Relaxed surfaces of V2W4O17 (C2/m)

Miller indices refer to the conventional cell with roughly a = 23.6 Å, b = 7.3 Å, c = 7.5 Å, beta = 97.4°. A slab's termination, or an adsorbate's site, needn't be the most stable one. Unless it was free, the lattice is the bulk crystal's, which may come from another functional.

A (100) slab (34 O, 4 V and 8 W atoms), relaxed in r2SCAN:
46
Lattice="7.3103 0 0 0 7.4539 0 0 0 26.2844" pbc="T T F"
O 1.805 1.729 7.328
O 5.506 1.729 7.328
W 1.836 2.031 8.992
W 5.475 2.031 8.992
O 1.991 3.855 8.959
O 5.319 3.855 8.959
O 0 5.456 9.153
O 3.655 5.798 9.222
O 1.65 0.075 9.455
O 5.661 0.075 9.455
O 3.655 1.76 9.575
O 0 2.12 9.595
W 1.812 5.718 9.675
W 5.499 5.718 9.675
O 1.852 2.22 11.233
O 5.458 2.22 11.233
O 1.795 5.456 11.339
O 5.516 5.456 11.339
V 3.655 1.881 11.717
V 0 1.991 11.71
O 3.655 0.391 12.166
O 0 0.525 12.23
O 0 3.063 13.094
O 3.655 2.869 13.19
O 3.655 5.406 14.054
O 0 5.54 14.118
V 3.655 3.94 14.575
V 0 4.05 14.567
O 1.86 0.476 14.946
O 5.45 0.476 14.946
O 1.803 3.711 15.051
O 5.507 3.711 15.051
W 1.844 0.213 16.609
W 5.467 0.213 16.609
O 3.655 3.811 16.69
O 0 4.171 16.709
O 2.006 5.856 16.829
O 5.305 5.856 16.829
O 0 0.133 17.062
O 3.655 0.475 17.131
O 1.664 2.076 17.325
O 5.646 2.076 17.325
W 1.82 3.9 17.292
W 5.491 3.9 17.292
O 1.85 4.202 18.956
O 5.46 4.202 18.956

A (021) slab (136 O, 16 V and 32 W atoms), relaxed in r2SCAN with the first 74 atoms held:
184
Lattice="13.6096 0 0 5.1494 14.2866 0 0 0 28.4603" pbc="T T F"
O 3.241 1.061 11.848
O 13.356 3.815 11.781
O 5.805 8.341 11.815
O 9.421 5.715 11.913
O 12.609 8.22 11.887
O 5.2 12.846 11.881
W 7.125 14.226 11.907
V 15.289 4.711 12.007
W 11.342 7.101 11.951
O 9.362 10.527 12.021
V 11.11 11.729 12.072
O 4.073 10.419 12.213
O 3.367 4.626 12.546
O 7.96 12.698 12.481
O 12.75 11.54 12.638
O 8.157 3.468 12.703
O 12.044 5.747 12.971
V 5.008 4.437 13.112
O 6.756 5.639 13.163
W 4.776 9.066 13.233
V 14.438 11.455 13.177
O 7.727 0.818 13.336
W 8.992 1.94 13.277
O 10.917 3.321 13.303
O 3.508 7.947 13.297
O 6.696 10.451 13.271
O 10.313 7.825 13.369
O 16.371 12.351 13.403
W 12.532 3.897 13.526
W 8.295 11.049 13.549
O 1.236 0.311 13.606
O 5.145 3.012 13.714
O 14.507 4.821 13.734
O 14.642 10.044 13.793
O 10.26 11.986 13.79
O 10.446 0.629 13.923
O 13.284 2.364 14.091
O 6.082 7.948 14.37
O 8.92 9.683 14.537
O 4.724 0.268 14.667
O 4.859 5.491 14.727
O 14.221 7.3 14.746
O 14.255 12.612 14.671
W 6.834 6.415 14.934
O 4.52 10.001 14.855
W 16.22 13.549 14.911
O 9.053 2.487 15.092
O 11.639 9.493 15.124
O 8.144 12.247 15.057
W 0.981 1.246 15.227
O 2.248 2.365 15.163
O 8.449 6.991 15.157
W 10.373 8.372 15.183
O 17.819 14.147 15.189
O 12.61 4.673 15.297
V 14.358 5.875 15.348
V 10.077 13.144 15.283
O 7.322 4.565 15.49
O 11.209 6.844 15.758
O 11.765 13.059 15.823
O 2.389 5.686 15.914
O 16.555 11.901 15.979
O 6.832 14.18 16.247
V 13.406 12.869 16.389
O 15.153 14.071 16.44
W 8.024 3.211 16.509
O 9.945 4.597 16.547
V 4.077 5.6 16.453
O 13.561 1.971 16.645
O 6.757 2.092 16.573
O 16.125 9.251 16.612
W 3.781 10.372 16.554
O 5.705 11.753 16.58
O 6.01 6.497 16.68
O 8.394 3.4 6.638
O 4.157 10.528 6.792
O 7.933 13.177 7.339
O 12.036 6.216 7.408
O 2.637 4.114 7.888
O 12.05 11.556 7.969
W 8.481 3.226 8.324
O 10.205 4.237 8.407
O 6.405 7.149 8.363
W 4.179 10.549 8.487
O 5.995 11.426 8.525
O 6.607 3.142 8.588
O 10.276 9.446 8.583
O 9.036 1.603 8.739
W 11.706 5.203 8.728
O 15.944 10.246 8.744
O 16.06 14.022 8.686
O 0.991 2.013 8.785
W 7.45 12.452 8.795
V 11.845 10.316 8.904
V 2.51 3.009 8.989
O 13.136 4.174 9.041
O 4.765 9.061 9.248
O 13.354 9.527 9.327
O 4.073 2.353 9.427
O 8.811 11.502 9.476
O 17.454 11.929 9.802
W 5.763 7.459 9.928
O 7.683 9.13 9.919
W 9.946 0.282 10.004
O 11.895 1.987 9.971
O 7.083 13.763 9.997
V 5.685 2.807 10.069
O 8.32 4.12 10.079
O 4.462 6.365 10.085
V 14.915 9.914 10.127
O 13.826 13.435 10.11
W 13.506 2.515 10.24
O 11.55 6.222 10.216
W 9.301 9.636 10.194
O 1.847 3.621 10.515
O 11.242 10.729 10.51
O 6.331 1.518 10.67
O 7.177 6.438 10.732
O 15.496 8.604 10.738
O 9.987 8.141 10.884
O 0.504 1.201 11.295
O 16.316 13.763 11.289
O 5.788 4.087 11.356
O 15.059 6.119 11.398
O 15.155 11.21 11.4
O 10.947 13.153 11.471
O 9.625 1.578 11.556
W 7.895 5.02 11.6
W 17.243 12.217 11.601
W 11.471 5.292 16.861
O 9.741 8.734 16.905
W 7.273 12.382 16.859
O 13.568 11.445 16.989
O 4.307 4.193 17.062
O 13.578 6.225 17.104
O 9.36 13.388 17.06
O 5.252 9.11 17.166
O 8.199 10.836 17.172
O 9.379 2.171 17.577
O 3.87 1.708 17.722
O 12.188 3.874 17.728
O 13.035 8.794 17.79
O 3.91 6.691 17.945
O 13.273 13.869 17.95
O 7.816 4.09 18.244
W 5.86 7.797 18.22
V 4.45 0.398 18.334
W 10.065 0.676 18.266
O 14.904 3.947 18.375
O 11.046 6.192 18.381
V 13.681 7.505 18.391
O 10.689 11.163 18.351
O 11.683 1.182 18.541
W 13.602 2.853 18.532
O 7.471 8.325 18.49
W 9.419 10.03 18.457
O 17.432 10.835 18.463
O 7.061 12.67 18.659
O 15.293 7.959 19.034
O 15.704 13.096 18.984
O 6.012 0.785 19.133
O 0.991 1.25 19.212
O 6.23 6.138 19.42
V 3.246 7.303 19.471
V 12.67 14.282 19.557
O 3.422 0.066 19.717
W 7.66 5.109 19.733
O 4.765 8.298 19.675
O 10.33 8.709 19.721
W 17.066 12.146 19.665
O 8.455 10.576 19.774
O 9.09 0.866 19.877
O 12.758 7.17 19.872
O 4.91 13.173 19.936
W 6.726 14.049 19.974
O 12.961 3.163 20.098
O 9.161 6.075 20.053
W 10.885 7.086 20.136
O 12.465 13.042 20.492
O 3.119 6.198 20.572
O 7.33 4.096 21.052
O 16.583 11.422 21.121
O 6.749 14.071 21.668
O 10.971 6.912 21.823

A (20-1) slab (68 O, 8 V and 16 W atoms), relaxed in r2SCAN with the first 34 atoms held:
92
Lattice="7.3103 0 0 3.6552 13.1096 0 0 0 28.8052" pbc="T T F"
O 3.655 6.698 11.919
W 5.496 7.292 11.993
W 9.125 7.292 11.993
O 5.21 11.755 12.09
O 9.411 11.755 12.09
O 5.465 8.961 12.447
O 9.156 8.961 12.447
O 7.31 1.339 12.885
O 3.655 1.216 13.017
O 7.31 10.706 13.446
O 5.732 6.578 13.626
O 8.889 6.578 13.626
W 5.458 10.957 13.723
W 9.163 10.957 13.723
O 3.655 10.391 13.878
O 1.849 3.831 14.017
O 5.461 3.831 14.017
O 5.461 12.271 14.788
O 9.16 12.271 14.788
O 3.655 5.711 14.927
W 1.852 5.145 15.082
W 5.458 5.145 15.082
O 5.732 9.524 15.179
O 8.889 9.524 15.179
O 7.31 5.396 15.359
O 7.31 1.776 15.788
O 3.655 1.654 15.92
O 5.465 7.141 16.358
O 9.156 7.141 16.358
O 2.101 4.347 16.715
O 5.21 4.347 16.715
W 5.496 8.81 16.812
W 9.125 8.81 16.812
O 3.655 9.404 16.886
O 5.805 8.346 7.276
O 8.816 8.346 7.276
O 2.158 0.081 8.542
O 5.153 0.081 8.542
O 3.655 9.272 8.605
W 5.493 8.901 8.841
W 9.127 8.901 8.841
O 7.31 5.164 9.117
O 3.655 4.936 9.26
O 7.31 9.095 9.382
O 5.462 10.773 9.478
O 9.159 10.773 9.478
O 2.124 7.553 10.007
O 5.187 7.553 10.007
W 5.515 12.477 10.052
W 9.106 12.477 10.052
O 3.655 12.978 10.216
V 7.31 4.985 10.663
O 7.31 12.679 10.744
V 3.655 4.91 10.817
O 1.858 1.236 10.978
O 5.453 1.236 10.978
O 7.31 3.251 10.974
O 1.793 5.258 11.202
O 5.518 5.258 11.202
O 3.655 3.252 11.311
V 7.31 1.551 11.359
O 7.31 6.972 11.414
V 3.655 1.493 11.506
V 7.31 1.5 17.299
V 3.655 1.442 17.447
O 7.31 9.13 17.392
O 3.655 12.851 17.494
O 5.518 10.844 17.604
O 9.103 10.844 17.604
O 1.798 1.757 17.827
O 5.513 1.757 17.827
O 7.31 12.851 17.831
V 3.655 11.192 17.988
O 7.31 3.423 18.061
V 7.31 11.117 18.142
O 3.655 3.124 18.589
W 1.796 3.626 18.753
W 5.515 3.626 18.753
O 5.187 8.549 18.799
O 9.434 8.549 18.799
O 1.848 5.329 19.327
O 5.462 5.329 19.327
O 7.31 7.007 19.424
O 3.655 11.166 19.545
O 7.31 10.938 19.689
W 5.493 7.201 19.964
W 9.127 7.201 19.964
O 3.655 6.83 20.201
O 1.498 2.912 20.263
O 5.813 2.912 20.263
O 5.805 7.756 21.529
O 8.816 7.756 21.529

A (22-1) slab (136 O, 16 V and 32 W atoms), relaxed in r2SCAN with the first 68 atoms held:
184
Lattice="12.3435 0 0 4.0038 16.1137 0 0 0 27.7318" pbc="T T F"
O 6.674 14.401 11.672
O 12.563 5.227 11.86
W 13.576 9.053 11.915
W 11.588 1.015 11.959
O 6.696 4.471 12.06
O 4.82 6.533 12.109
V 8.169 8.162 12.072
O 8.711 12.545 12.098
O 14.495 12.795 12.095
V 10.137 16.089 12.139
O 9.403 6.894 12.205
O 11.274 14.777 12.324
V 10.54 5.582 12.39
O 6.182 8.876 12.434
O 11.966 9.126 12.431
O 15.857 15.138 12.42
O 9.977 1.086 12.469
V 12.507 13.509 12.457
W 5.085 4.542 12.57
W 7.101 12.618 12.614
O 4.11 0.33 12.669
O 14.002 7.27 12.857
O 4.761 2.829 13.139
O 9.819 4.425 13.135
O 2.825 4.89 13.191
O 11.846 12.316 13.198
O 4.838 12.96 13.222
W 13.617 5.612 13.437
O 14.471 9.794 13.405
W 15.611 13.66 13.414
O 12.485 1.246 13.613
O 6.925 11.093 13.618
O 11.587 6.335 13.831
O 13.57 14.368 13.776
O 8.17 8.669 13.901
O 6.187 0.636 13.956
O 12.832 3.91 14.114
O 7.272 13.758 14.119
W 4.146 1.344 14.317
O 5.286 5.209 14.327
W 6.14 9.391 14.295
O 2.576 2.043 14.51
O 7.911 2.688 14.533
O 4.589 10.114 14.541
O 9.938 10.578 14.597
O 14.996 12.175 14.592
O 5.755 7.733 14.875
W 12.656 2.386 15.118
O 15.648 14.673 15.063
W 14.673 10.461 15.162
V 7.25 1.494 15.274
O 7.791 5.877 15.301
O 13.575 6.128 15.298
V 9.218 9.422 15.342
O 9.78 13.918 15.263
O 7.904 15.979 15.311
O 8.483 0.226 15.408
O 10.355 8.11 15.527
O 5.262 2.208 15.636
O 11.047 2.459 15.634
O 2.594 8.47 15.623
V 13.624 15.028 15.593
V 11.588 6.842 15.66
O 13.061 10.532 15.672
W 6.182 5.95 15.816
W 8.169 13.988 15.773
O 7.194 9.776 15.872
O 0.739 0.603 16.06
O 9.358 3.083 6.733
O 5.068 6.621 6.663
O 6.693 14.089 6.653
O 11.018 11.23 7.234
O 12.057 7.891 7.518
O 14.175 15.896 7.475
O 5.092 10.939 7.734
O 7.866 7.354 7.897
O 3.969 2.429 8.233
O 9.04 14.417 8.199
V 9.445 3.233 8.285
W 4.905 6.041 8.251
W 6.91 13.877 8.313
O 3.512 4.914 8.372
O 11.219 3.366 8.703
O 8.801 4.784 8.732
V 11.432 11.304 8.735
O 13.193 11.694 8.683
O 7.277 12.101 8.723
O 6.448 5.434 8.903
O 5.258 13.508 8.926
O 8.921 1.637 9.016
W 13.577 15.981 9.043
O 11.772 15.189 9.091
O 12.303 5.848 9.215
V 8.16 6.489 9.156
W 11.659 7.825 9.156
W 5.459 11.422 9.322
O 6.976 15.586 9.265
O 9.951 7.165 9.427
O 4.54 7.423 9.408
O 11.22 9.666 9.395
V 10.196 14.369 9.376
O 10.433 12.649 9.461
O 14.302 14.057 9.471
W 3.332 3.248 9.582
O 1.508 3.585 9.662
O 3.582 11.799 9.839
W 12.069 4.279 10.05
O 5.544 9.73 10.065
W 14.199 12.378 10.122
O 10.965 0.32 10.15
O 13.148 8.006 10.301
O 7.256 7.33 10.606
O 3.445 1.79 10.691
O 10.445 4.826 10.727
O 9.292 15.155 10.672
O 4.328 4.269 10.787
O 12.478 12.924 10.8
O 13.771 10.569 10.939
W 6.899 16.052 11.047
W 4.998 8.08 11.116
O 6.184 11.998 11.147
O 1.27 0.501 11.211
O 6.823 1.126 11.337
O 11.917 2.659 11.255
O 8.876 9.363 11.376
O 3.461 8.752 11.453
O 3.953 6.251 16.279
O 10.881 5.64 16.355
O 12.935 13.877 16.395
O 7.84 12.344 16.477
O 6.144 14.502 16.52
O 1.229 3.005 16.585
W 2.415 6.923 16.616
W 4.518 15.065 16.684
O 5.987 4.434 16.793
O 7.279 2.079 16.931
O 3.086 10.734 16.945
O 9.313 10.177 17.005
O 3.969 13.213 17.041
O 12.501 7.674 17.126
O 14.469 15.962 17.06
O 6.61 6.997 17.431
W 5.559 2.626 17.61
O 8.792 14.684 17.582
O 1.869 5.273 17.667
W 7.689 10.724 17.682
O 3.832 3.204 17.892
O 5.906 11.419 18.07
W 4.081 11.755 18.149
O 5.455 0.946 18.26
O 9.324 2.355 18.271
O 8.537 5.337 18.336
O 2.873 7.581 18.324
O 9.806 7.838 18.304
V 9.561 0.634 18.356
W 1.955 3.581 18.409
O 7.455 9.156 18.517
O 4.442 15.531 18.467
W 8.098 7.178 18.576
V 11.597 8.515 18.575
O 11.989 15.928 18.641
O 10.836 13.366 18.716
W 10.184 15.136 18.689
O 2.155 1.495 18.806
O 13.31 9.569 18.829
O 12.48 2.902 19.009
O 6.564 3.309 19.048
V 8.325 3.699 18.997
O 10.957 10.219 19
O 8.539 11.637 19.029
W 0.503 1.126 19.419
O 3.902 10.09 19.36
V 10.312 11.771 19.447
O 10.718 0.586 19.533
W 2.509 8.962 19.481
O 3.445 12.574 19.499
O 11.892 7.649 19.835
O 2.322 4.064 19.998
O 7.7 7.112 20.213
O 9.586 15.221 20.257
O 8.739 3.773 20.498
O 10.399 11.921 20.999
O 0.721 0.914 21.079
O 2.346 8.382 21.068

A (001) slab (68 O, 8 V and 16 W atoms), relaxed in r2SCAN with the first 40 atoms held:
92
Lattice="7.3103 0 0 3.6552 11.7899 0 0 0 28.9182" pbc="T T F"
O 1.859 4.598 11.82
O 5.451 4.598 11.82
V 7.31 5.118 11.937
O 7.31 2.999 12.052
V 3.655 5.153 12.083
W 1.84 2.467 12.326
W 5.47 2.467 12.326
O 3.655 10.634 12.516
O 3.655 3.073 12.594
O 5.461 8.569 12.825
O 9.16 8.569 12.825
O 1.81 0.832 12.891
O 5.501 0.832 12.891
W 5.458 10.255 12.963
W 9.163 10.255 12.963
O 7.31 10.618 13.05
O 7.31 5.872 13.295
O 3.655 5.845 13.473
O 1.554 3.199 14.157
O 5.756 3.199 14.157
O 5.21 10.516 14.761
O 9.411 10.516 14.761
O 7.31 7.87 15.445
O 3.655 7.844 15.624
O 3.655 3.097 15.868
O 1.81 1.093 16.027
O 5.501 1.093 16.027
W 1.803 3.461 15.955
W 5.507 3.461 15.955
O 1.806 5.147 16.094
O 5.504 5.147 16.094
O 7.31 10.643 16.324
O 7.31 3.081 16.402
W 5.496 11.249 16.592
W 9.125 11.249 16.592
V 7.31 8.562 16.835
O 3.655 10.716 16.866
V 3.655 8.598 16.981
O 5.514 9.118 17.098
O 9.107 9.118 17.098
O 1.495 2.702 7.524
O 5.816 2.702 7.524
O 5.026 9.226 7.568
O 9.595 9.226 7.568
O 7.31 6.741 7.992
O 3.655 6.607 8.269
O 5.32 11.634 8.286
O 9.301 11.634 8.286
O 3.655 1.506 8.636
W 1.781 1.617 8.784
W 5.529 1.617 8.784
O 7.31 9.445 8.934
W 5.44 9.913 9.093
W 9.181 9.913 9.093
V 7.31 7.455 9.372
O 7.31 1.514 9.454
V 3.655 7.489 9.552
O 5.536 7.945 9.765
O 9.085 7.945 9.765
O 3.655 9.51 9.766
O 2.162 2.296 10.531
O 5.148 2.296 10.531
O 7.31 6.161 10.579
O 3.655 6.43 10.908
O 5.706 10.558 10.933
O 8.915 10.558 10.933
O 2.05 3.157 17.986
O 5.26 3.157 17.986
O 7.31 7.286 18.01
O 3.655 7.554 18.34
O 5.817 11.419 18.387
O 8.803 11.419 18.387
O 7.31 4.205 19.152
O 1.88 5.771 19.154
O 5.43 5.771 19.154
V 7.31 6.226 19.366
O 7.31 0.411 19.464
V 3.655 6.26 19.546
W 1.784 3.802 19.825
W 5.526 3.802 19.825
O 3.655 4.27 19.984
W 1.781 0.308 20.135
W 5.529 0.308 20.135
O 3.655 0.419 20.282
O 1.665 2.081 20.632
O 5.646 2.081 20.632
O 7.31 7.109 20.649
O 3.655 6.975 20.927
O 5.94 4.489 21.351
O 8.681 4.489 21.351
O 5.15 11.014 21.395
O 9.471 11.014 21.395

A (22-1) slab (136 O, 16 V and 32 W atoms), relaxed in r2SCAN with the first 68 atoms held:
184
Lattice="12.3435 0 0 4.0038 16.1137 0 0 0 27.6222" pbc="T T F"
O 3.59 4.954 11.617
O 13.483 11.894 11.805
W 12.508 7.683 11.904
W 14.495 15.721 11.861
O 5.626 3.099 12.043
O 11.411 3.349 12.041
O 7.615 11.139 12.005
V 9.089 14.829 12.017
V 7.053 6.643 12.084
O 5.74 13.201 12.054
O 10.322 13.561 12.15
O 8.19 5.331 12.269
V 11.459 12.249 12.335
V 9.423 4.063 12.403
O 12.772 5.692 12.366
O 10.897 7.753 12.414
O 7.101 15.543 12.379
O 12.886 15.794 12.376
W 6.004 11.21 12.515
W 4.017 3.172 12.559
O 5.029 6.998 12.614
O 14.922 13.938 12.802
O 8.762 2.869 13.144
O 5.681 9.496 13.085
O 10.739 11.093 13.08
O 3.745 11.557 13.136
O 1.753 3.514 13.168
O 11.387 0.348 13.35
W 12.527 4.213 13.36
W 14.536 12.28 13.382
O 3.841 1.647 13.563
O 13.405 7.913 13.558
O 10.486 4.921 13.721
O 12.506 13.002 13.776
O 9.09 15.336 13.846
O 7.107 7.303 13.901
O 4.188 4.312 14.064
O 13.752 10.578 14.059
W 7.06 16.058 14.24
W 5.066 8.011 14.263
O 6.206 11.877 14.272
O 1.504 0.668 14.486
O 6.853 1.132 14.542
O 11.912 2.729 14.538
O 3.496 8.711 14.455
O 8.83 9.355 14.479
O 6.674 14.401 14.82
O 12.563 5.227 15.008
W 11.588 1.015 15.107
W 13.576 9.053 15.063
O 6.696 4.471 15.208
V 8.169 8.162 15.22
O 8.711 12.545 15.246
O 14.495 12.795 15.243
O 4.82 6.533 15.257
V 10.137 16.089 15.287
O 9.403 6.894 15.353
V 10.54 5.582 15.538
O 11.274 14.777 15.472
O 9.977 1.086 15.617
O 6.182 8.876 15.582
O 11.966 9.126 15.579
V 12.507 13.509 15.605
O 15.857 15.138 15.568
W 5.085 4.542 15.718
O 4.11 0.33 15.817
W 7.101 12.618 15.762
O 14.002 7.27 16.005
O 5.478 13.285 6.211
O 3.737 5.322 6.493
O 9.822 9.792 7.137
O 10.829 6.329 7.565
O 13.099 14.876 7.592
O 1.979 1.199 7.747
O 15.761 13.945 7.733
O 6.953 6.599 7.89
W 5.232 12.945 7.853
W 3.869 4.919 8.138
O 4.306 11.447 8.134
O 7.922 4.017 8.257
O 5.115 9.071 8.273
O 6.98 12.459 8.343
O 9.478 13.524 8.412
O 4.508 1.557 8.619
O 10.399 2.344 8.594
O 2.703 3.658 8.596
O 5.532 4.468 8.59
W 14.175 13.988 8.55
V 10.169 9.862 8.659
O 12.037 10.072 8.759
O 13.533 12.319 8.878
V 7.108 5.501 8.98
W 2.888 1.669 9.126
V 8.676 2.706 9.095
O 7.78 1.424 9.213
O 3.598 6.424 9.195
W 10.593 6.426 9.229
O 10.022 8.283 9.35
V 8.461 12.728 9.296
O 9.139 11.074 9.443
O 5.318 14.026 9.422
W 4.329 9.895 9.534
O 8.872 5.949 9.618
O 14.786 10.174 9.641
O 11.332 4.662 9.703
O 0.653 2.384 9.825
O 2.631 0.026 10.055
W 11.371 2.839 10.107
O 12.175 7.058 10.132
W 13.027 10.834 10.065
O 14.311 14.704 10.207
O 6.138 6.055 10.55
O 11.476 11.734 10.566
O 9.228 3.381 10.656
O 4.377 8.502 10.689
O 5.29 10.965 10.677
O 8.073 13.797 10.711
O 10.716 1.152 10.889
W 5.86 14.753 11.033
O 3.169 2.506 11.067
W 3.855 6.63 11.068
O 9.748 15.993 11.231
O 12.812 9.421 11.259
O 2.285 7.254 11.402
O 4.351 15.489 11.439
O 7.831 7.841 11.454
O 9.761 4.384 16.168
O 2.964 4.971 16.22
O 4.902 12.85 16.183
O 4.781 2.804 16.363
O 11.848 12.345 16.392
W 1.394 5.595 16.554
O 14.423 9.718 16.555
W 3.393 13.585 16.589
O 6.877 11.073 16.734
O 12.303 1.26 16.946
O 13.215 3.723 16.933
O 13.523 14.541 16.912
O 8.364 8.844 16.966
O 6.116 0.491 17.056
O 11.455 6.17 17.073
O 7.285 13.634 17.415
O 5.417 5.167 17.49
W 6.222 9.386 17.515
W 4.566 1.391 17.557
O 14.962 12.198 17.567
O 4.597 9.841 17.797
O 6.261 7.563 17.919
O 2.806 2.051 17.981
O 8.72 6.276 18.004
W 0.92 2.329 18.088
O 8.453 1.151 18.179
O 3.935 14.313 18.2
O 7.571 3.942 18.273
V 13.135 15.611 18.326
O 1.651 5.801 18.428
W 7 5.798 18.393
O 9.812 10.801 18.409
V 8.916 9.519 18.527
W 14.705 10.556 18.496
V 10.484 6.724 18.642
O 8.063 16.02 18.744
O 5.556 2.153 18.863
V 7.424 2.362 18.963
O 12.061 7.757 19.032
O 2.546 8.567 19.026
O 7.194 9.881 19.028
O 13.084 10.668 19.003
W 7.421 14.35 19.072
O 12.118 14.814 19.21
O 12.477 3.153 19.35
O 14.617 15.88 19.279
O 9.671 8.208 19.365
O 0.943 0.778 19.488
W 13.723 7.306 19.484
O 10.639 5.626 19.732
W 4.021 15.393 19.769
O 3.27 11.025 19.875
O 5.836 14.394 19.889
O 8.497 13.463 20.03
O 6.764 5.896 20.058
O 7.77 2.433 20.486
O 13.855 6.903 21.13
O 3.775 15.054 21.412

A (11-2) slab (136 O, 16 V and 32 W atoms), relaxed in r2SCAN with the first 100 atoms held:
184
Lattice="12.3435 0 0 5.249 15.549 0 0 0 30.669" pbc="T T F"
O 6.353 12.658 11.667
O 10.927 10.956 11.835
O 14.728 13.961 11.844
V 6.133 3.862 11.989
V 12.704 14.567 12.041
O 4.11 4.468 12.187
O 7.911 7.474 12.196
O 12.485 5.771 12.363
O 8.861 13.491 12.468
O 2.576 6.952 12.575
O 8.503 0.501 12.709
O 2.671 2.245 12.665
O 11.853 3.287 12.798
W 12.656 7.598 12.842
W 7.249 13.862 12.826
W 15.782 15.239 12.845
O 7.27 2.945 12.945
W 4.146 6.284 12.856
O 6.005 10.254 12.92
O 6.187 5.504 13.01
O 14.076 11.706 13.018
O 4.99 14.518 13.099
O 11.047 7.974 13.203
O 11.984 14.119 13.341
O 5.262 7.778 13.359
V 7.25 6.993 13.516
O 13.552 9.101 13.555
V 8.504 2.03 13.834
O 7.451 15.471 13.794
O 10.491 1.245 13.99
O 9.018 10.454 14.008
O 4.707 1.05 14.147
O 9.566 3.52 14.34
O 3.669 10.054 14.251
O 6.926 12.866 14.332
O 8.483 6.079 14.404
O 14.997 14.319 14.43
W 3.097 1.426 14.508
W 11.607 2.74 14.493
W 5.221 9.334 14.505
W 13.753 10.711 14.524
O 3.901 5.736 14.551
O 7.251 8.523 14.641
O 13.083 6.778 14.684
O 0.834 2.071 14.775
O 12.142 11.082 14.882
O 3.268 3.252 14.986
O 7.843 1.55 15.154
O 11.644 4.555 15.163
V 8.298 10.005 15.309
V 9.62 5.162 15.36
O 6.274 10.611 15.506
O 10.076 13.617 15.515
O 14.65 11.914 15.683
O 5.776 4.085 15.787
O 4.741 13.095 15.894
O 10.667 6.644 16.028
O 4.835 8.388 15.985
W 4.165 4.456 16.145
O 14.018 9.431 16.118
O 2.921 0.848 16.239
W 12.697 5.833 16.164
W 6.311 12.427 16.176
W 14.821 13.741 16.161
O 10.992 2.3 16.337
O 9.435 9.088 16.265
O 8.352 11.647 16.329
O 1.905 5.112 16.418
O 13.211 14.117 16.522
O 8.9 4.713 16.661
O 7.427 13.921 16.679
V 9.415 13.136 16.835
O 15.716 15.244 16.875
O 4.366 6.065 17.114
V 10.668 8.173 17.153
O 5.934 1.048 17.328
O 12.656 7.388 17.31
O 6.872 7.193 17.466
O 0.585 0.648 17.57
O 3.842 3.46 17.651
O 11.913 4.913 17.749
O 11.731 9.663 17.659
O 10.648 12.222 17.724
W 10.669 1.305 17.843
W 5.262 7.569 17.827
W 13.772 8.883 17.812
W 7.386 15.477 17.824
O 6.065 11.879 17.871
O 15.248 12.921 18.004
O 9.416 14.666 17.96
O 2.998 8.214 18.094
O 9.057 1.676 18.201
O 5.433 9.395 18.306
O 10.007 7.693 18.473
O 13.808 10.698 18.482
V 5.214 0.599 18.628
V 11.785 11.305 18.68
O 3.19 1.205 18.825
O 6.991 4.211 18.834
O 11.566 2.508 19.002
O 9.588 13.316 7.314
O 2.351 0.634 7.832
O 12.401 8.191 8.16
O 5.297 8.104 8.503
O 10.012 1.588 8.572
V 9.05 13.446 8.783
O 7.289 13.744 8.881
O 5.836 1.518 8.972
O 14.82 8.292 9.213
O 12.526 0.548 9.331
O 14.595 12.817 9.323
W 1.961 0.023 9.39
O 11.897 10.467 9.367
O 12.407 3.136 9.488
W 13.047 8.993 9.5
O 9.439 14.973 9.54
O 3.8 3.99 9.669
W 11.157 1.804 9.796
W 4.222 8.04 9.805
O 9.774 12.218 9.838
O 11.459 5.664 10.02
O 6.78 10.529 10.076
V 5.103 0.962 10.223
O 3.124 1.486 10.153
O 14.095 10.464 10.52
V 11.286 11.701 10.521
O 6.871 4.295 10.689
O 10.429 3.276 10.819
O 4.648 6.668 10.891
O 4.5 9.434 10.862
W 14.577 12.176 10.894
O 1.546 4.153 11.023
W 11.987 4.392 11.006
O 12.571 8.095 10.982
O 4.034 11.884 11.047
O 12.568 12.92 10.979
W 3.106 3.203 11.05
O 11.571 15.487 11.086
O 10.872 0.702 11.343
W 5.711 11.019 11.305
O 7.006 15.023 11.269
O 5.107 2.384 11.395
O 12.811 12.783 19.274
O 7.046 14.465 19.326
O 10.912 0.144 19.4
W 12.207 4.148 19.364
O 1.54 3.283 19.622
O 4.029 11.013 19.646
W 14.812 11.963 19.619
O 11.597 15.228 19.583
O 5.35 2.247 19.69
O 5.347 7.071 19.687
W 5.931 10.775 19.663
W 3.341 2.99 19.775
O 13.419 5.733 19.807
O 13.271 8.499 19.778
O 7.489 11.89 19.85
O 11.047 10.872 19.98
V 6.632 3.466 20.148
O 3.823 4.702 20.149
V 12.815 14.204 20.446
O 14.794 13.681 20.516
O 11.138 4.637 20.593
O 6.459 9.503 20.649
O 8.144 2.948 20.831
W 13.696 7.126 20.864
W 6.761 13.363 20.873
O 14.119 11.176 21
O 8.48 0.194 21.129
W 4.871 6.173 21.169
O 5.511 12.03 21.181
O 3.324 2.349 21.346
O 6.021 4.7 21.301
O 5.392 14.619 21.338
W 15.957 15.143 21.279
O 3.098 6.875 21.456
O 12.083 13.649 21.697
O 10.629 1.422 21.788
V 8.868 1.72 21.886
O 7.907 13.579 22.097
O 12.621 7.062 22.166
O 5.517 6.975 22.509
O 15.567 14.533 22.837
O 8.33 1.851 23.355
